Relaxed surfaces of V2WMo (F-43m)

Miller indices refer to the conventional cell with roughly a = 6.1 Å. A slab's termination, or an adsorbate's site, needn't be the most stable one. Unless it was free, the lattice is the bulk crystal's, which may come from another functional.

A (110) slab (4 Mo, 8 V and 4 W atoms), relaxed in r2SCAN:
16
Lattice="4.3421 0 0 0 6.1407 0 0 0 21.2532" pbc="T T F"
V 2.171 1.541 7.43
Mo 2.171 4.604 7.414
W 0 3.073 7.454
V 0 6.137 7.464
W 2.171 0 9.533
Mo 0 1.536 9.547
V 2.171 3.074 9.517
V 0 4.599 9.517
V 0 0.003 11.737
V 2.171 1.528 11.736
W 0 3.07 11.72
Mo 2.171 4.606 11.707
W 2.171 0.002 13.799
Mo 0 1.534 13.839
V 2.171 3.067 13.79
V 0 4.612 13.823

A (110) slab with H added as an adsorbate (1 H, 8 Mo, 16 V and 8 W atoms), relaxed in r2SCAN with the first 16 atoms held:
33
Lattice="4.3421 6.1407 0 -4.3421 6.1407 0 0 0 21.2532" pbc="T T F"
W 0 3.073 6.204
Mo -2.171 4.604 6.164
Mo 2.171 4.604 6.164
V 0 6.137 6.214
V -2.171 7.682 6.18
V 2.171 7.682 6.18
W 0 9.213 6.204
V 0 12.278 6.214
Mo 0 1.536 8.297
V -2.171 3.074 8.267
V 2.171 3.074 8.267
V 0 4.599 8.267
W -2.171 6.141 8.283
W 2.171 6.141 8.283
Mo 0 7.676 8.297
V 0 10.739 8.267
V 0.002 0.004 10.476
W 0.004 3.072 10.48
Mo -2.172 4.605 10.464
Mo 2.173 4.611 10.464
V -0.001 6.147 10.487
V -2.171 7.665 10.489
V 2.175 7.675 10.493
W -0.002 9.212 10.471
V -2.125 9.219 12.549
Mo 0.023 1.555 12.622
V 0.008 4.613 12.597
W -2.188 6.135 12.56
W 2.171 6.167 12.555
Mo -0.004 7.663 12.593
V 2.144 9.231 12.558
V -0.004 10.776 12.585
H -0.629 3.128 13.595

A (110) slab with H added as an adsorbate (1 H, 8 Mo, 16 V and 8 W atoms), relaxed in r2SCAN with the first 16 atoms held:
33
Lattice="4.3421 6.1407 0 -4.3421 6.1407 0 0 0 21.2532" pbc="T T F"
W 0 3.073 6.204
Mo -2.171 4.604 6.164
Mo 2.171 4.604 6.164
V 0 6.137 6.214
V -2.171 7.682 6.18
V 2.171 7.682 6.18
W 0 9.213 6.204
V 0 12.278 6.214
Mo 0 1.536 8.297
V -2.171 3.074 8.267
V 2.171 3.074 8.267
V 0 4.599 8.267
W -2.171 6.141 8.283
W 2.171 6.141 8.283
Mo 0 7.676 8.297
V 0 10.739 8.267
W -0.003 3.064 10.476
Mo -2.168 4.606 10.459
Mo 2.165 4.604 10.467
V 0.001 6.148 10.493
V 4.339 6.14 10.493
V -2.17 7.668 10.486
V 2.169 7.669 10.48
W 0.001 9.211 10.474
Mo 0.004 1.511 12.595
V 2.151 3.072 12.569
V -0.048 4.6 12.582
W 2.149 6.112 12.586
W -2.167 6.152 12.557
Mo 0.015 7.681 12.6
V 2.171 9.171 12.551
V 0.027 10.736 12.579
H 2.784 4.576 13.593

A (110) slab with H added as an adsorbate (1 H, 8 Mo, 16 V and 8 W atoms), relaxed in r2SCAN with the first 16 atoms held:
33
Lattice="4.3421 6.1407 0 -4.3421 6.1407 0 0 0 21.2532" pbc="T T F"
W 0 3.073 6.204
Mo -2.171 4.604 6.164
Mo 2.171 4.604 6.164
V 0 6.137 6.214
V -2.171 7.682 6.18
V 2.171 7.682 6.18
W 0 9.213 6.204
V 0 12.278 6.214
Mo 0 1.536 8.297
V -2.171 3.074 8.267
V 2.171 3.074 8.267
V 0 4.599 8.267
W -2.171 6.141 8.283
W 2.171 6.141 8.283
Mo 0 7.676 8.297
V 0 10.739 8.267
W 0.005 3.073 10.472
Mo -2.174 4.611 10.464
Mo 2.177 4.604 10.461
V 0.011 6.146 10.501
V 4.335 6.147 10.479
V -2.175 7.666 10.493
V 2.179 7.674 10.487
W 0.006 9.21 10.474
V -2.181 3.086 12.546
V -2.178 9.197 12.55
Mo 0.005 1.568 12.611
V 0.027 4.612 12.603
W -2.209 6.14 12.555
W 2.225 6.145 12.553
Mo 0.042 7.675 12.616
V -0.002 10.735 12.595
H -0.642 6.079 13.65

A (110) slab with S added as an adsorbate (8 Mo, 1 S, 16 V and 8 W atoms), relaxed in r2SCAN with the first 16 atoms held:
33
Lattice="4.3421 6.1407 0 -4.3421 6.1407 0 0 0 21.2532" pbc="T T F"
W 0 3.073 6.204
Mo -2.171 4.604 6.164
Mo 2.171 4.604 6.164
V 0 6.137 6.214
V -2.171 7.682 6.18
V 2.171 7.682 6.18
W 0 9.213 6.204
V 0 12.278 6.214
Mo 0 1.536 8.297
V -2.171 3.074 8.267
V 2.171 3.074 8.267
V 0 4.599 8.267
W -2.171 6.141 8.283
W 2.171 6.141 8.283
Mo 0 7.676 8.297
V 0 10.739 8.267
V -2.171 7.694 10.45
W -0.007 3.071 10.48
Mo -2.171 4.609 10.467
Mo 2.171 4.601 10.476
V -4.336 6.145 10.493
V -0.006 6.145 10.493
V 2.171 7.648 10.46
W 0.008 9.212 10.48
V -2.171 9.181 12.536
Mo -0.003 1.504 12.574
W 2.171 6.095 12.552
W -2.171 6.189 12.586
Mo 0.004 7.645 12.574
V 2.171 9.093 12.562
V -0.022 4.569 12.671
V 0.022 10.71 12.671
S -2.171 4.496 14.23

A (110) slab with S added as an adsorbate (8 Mo, 1 S, 16 V and 8 W atoms), relaxed in r2SCAN with the first 16 atoms held:
33
Lattice="4.3421 6.1407 0 -4.3421 6.1407 0 0 0 21.2532" pbc="T T F"
W 0 3.073 6.204
Mo -2.171 4.604 6.164
Mo 2.171 4.604 6.164
V 0 6.137 6.214
V -2.171 7.682 6.18
V 2.171 7.682 6.18
W 0 9.213 6.204
V 0 12.278 6.214
Mo 0 1.536 8.297
V -2.171 3.074 8.267
V 2.171 3.074 8.267
V 0 4.599 8.267
W -2.171 6.141 8.283
W 2.171 6.141 8.283
Mo 0 7.676 8.297
V 0 10.739 8.267
V 0 12.26 10.446
W 0 3.067 10.477
Mo -2.165 4.604 10.469
Mo 2.165 4.604 10.469
V 0 6.165 10.457
V -2.175 7.671 10.492
V 2.175 7.671 10.492
W 0 9.215 10.493
W -2.166 6.163 12.54
W 2.166 6.163 12.54
Mo 0 1.472 12.607
V 0 4.704 12.585
Mo 0 7.716 12.594
V 0 10.773 12.576
V -2.143 3.102 12.65
V 2.143 3.102 12.65
S 0.001 3.184 14.245

A (110) slab with S added as an adsorbate (8 Mo, 1 S, 16 V and 8 W atoms), relaxed in r2SCAN with the first 16 atoms held:
33
Lattice="4.3421 6.1407 0 -4.3421 6.1407 0 0 0 21.2532" pbc="T T F"
W 0 3.073 6.204
Mo -2.171 4.604 6.164
Mo 2.171 4.604 6.164
V 0 6.137 6.214
V -2.171 7.682 6.18
V 2.171 7.682 6.18
W 0 9.213 6.204
V 0 12.278 6.214
Mo 0 1.536 8.297
V -2.171 3.074 8.267
V 2.171 3.074 8.267
V 0 4.599 8.267
W -2.171 6.141 8.283
W 2.171 6.141 8.283
Mo 0 7.676 8.297
V 0 10.739 8.267
Mo -2.171 4.58 10.429
Mo 2.171 4.626 10.44
V 0.004 0.005 10.498
W 0.005 3.065 10.482
V -0.004 6.146 10.497
V -2.171 7.664 10.504
V 2.171 7.669 10.501
W -0.005 9.206 10.482
V 0.006 4.634 12.547
V -0.007 10.774 12.547
Mo -0.011 1.563 12.643
V -2.171 3.084 12.551
V 2.171 3.178 12.557
W -2.171 6.073 12.57
W 2.171 6.181 12.559
Mo 0.011 7.704 12.643
S -2.172 7.768 14.247
